Relaxed structures: LaIn6

Films of LaIn6 were cut with (100) or (101) faces. Each has the bulk's composition, and bare surfaces. The in-plane lattice was held at the bulk's, and all atoms relaxed.

LaIn6 (P4/nbm), relaxed in r2SCAN (VASP):
{"group": "P4/nbm", "origin": 2, "cell": {"a": 6.681, "c": 8.582}, "sites": [["In", "4g", 0.25, 0.25, 0.1611], ["In", "8m", 0.0754, 0.5754, 0.3523], ["La", "2c", 0.25, 0.75, 0]]}

LaIn6 (P4/nbm), relaxed in PBEsol (GPAW):
{"group": "P4/nbm", "origin": 2, "cell": {"a": 6.557, "c": 8.514}, "sites": [["In", "4g", 0.25, 0.25, 0.1603], ["In", "8m", 0.0762, 0.5762, 0.3525], ["La", "2c", 0.25, 0.75, 0]]}

The (100) surface of LaIn6 (P4/nbm), 9.8 Å film, relaxed in r2SCAN (VASP):
21
Lattice="6.682 0 0 0 8.5822 0 0 0 21.8354" pbc="T T F"
In 5.73 3.178 6.696
In 0.952 5.404 6.696
In 3.438 1.388 7.403
In 3.244 7.195 7.403
La 0 0 7.815
In 1.374 2.937 8.721
In 5.308 5.645 8.721
In 4.495 3.008 9.76
In 2.188 5.574 9.76
La 3.341 0 10.918
In 0 1.397 10.918
In 0 7.185 10.918
In 2.188 3.008 12.075
In 4.495 5.574 12.075
In 5.308 2.937 13.114
In 1.374 5.645 13.114
La 0 0 14.02
In 3.244 1.388 14.432
In 3.438 7.195 14.432
In 0.952 3.178 15.139
In 5.73 5.404 15.139

The (100) surface of LaIn6 (P4/nbm), 9.8 Å film, relaxed in PBEsol (GPAW):
21
Lattice="6.5565 0 0 0 8.5144 0 0 0 21.8354" pbc="T T F"
In 5.599 3.159 6.744
In 0.957 5.356 6.744
In 3.331 1.38 7.414
In 3.226 7.135 7.414
La 0 0 7.85
In 1.324 2.919 8.773
In 5.233 5.595 8.773
In 4.406 2.974 9.762
In 2.15 5.54 9.762
La 3.278 0 10.918
In 0 1.377 10.918
In 0 7.138 10.918
In 2.15 2.974 12.073
In 4.406 5.54 12.073
In 5.233 2.919 13.062
In 1.324 5.595 13.062
La 0 0 13.985
In 3.226 1.38 14.422
In 3.331 7.135 14.422
In 0.957 3.159 15.091
In 5.599 5.356 15.091

The (101) surface of LaIn6 (P4/nbm), 7.8 Å film, relaxed in r2SCAN (VASP):
21
Lattice="10.8766 0 0 0 6.682 0 0 0 20.0517" pbc="T T F"
In 4.574 5.314 6.253
In 4.257 1.667 6.861
In 9.98 5.045 7.3
In 1.925 6.135 7.299
La 6.967 3.494 7.68
In 7.513 0.19 7.991
In 9.95 2.057 8.236
In 3.781 3.84 8.958
In 1.729 1.694 9.329
In 0.965 4.876 9.867
La 4.803 0.233 10.026
In 8.641 4.876 10.185
In 7.877 1.694 10.723
In 5.825 3.84 11.094
In 10.532 2.057 11.815
In 2.093 0.19 12.061
La 2.639 3.494 12.371
In 10.503 5.045 12.752
In 7.681 6.135 12.753
In 5.349 1.667 13.191
In 5.032 5.314 13.798

The (101) surface of LaIn6 (P4/nbm), 7.8 Å film, relaxed in PBEsol (GPAW):
21
Lattice="10.7463 0 0 0 6.5565 0 0 0 20.0517" pbc="T T F"
In 4.581 5.249 6.332
In 4.192 1.663 6.91
In 9.865 4.942 7.322
In 1.895 6.076 7.333
La 6.885 3.39 7.718
In 7.371 0.132 7.941
In 9.847 1.949 8.23
In 3.73 3.789 8.982
In 1.709 1.664 9.409
In 0.947 4.798 9.877
La 4.745 0.257 10.026
In 8.544 4.798 10.174
In 7.782 1.664 10.643
In 5.761 3.789 11.069
In 10.39 1.949 11.822
In 2.12 0.132 12.11
La 2.606 3.39 12.333
In 10.372 4.942 12.73
In 7.596 6.076 12.719
In 5.298 1.663 13.142
In 4.91 5.249 13.72
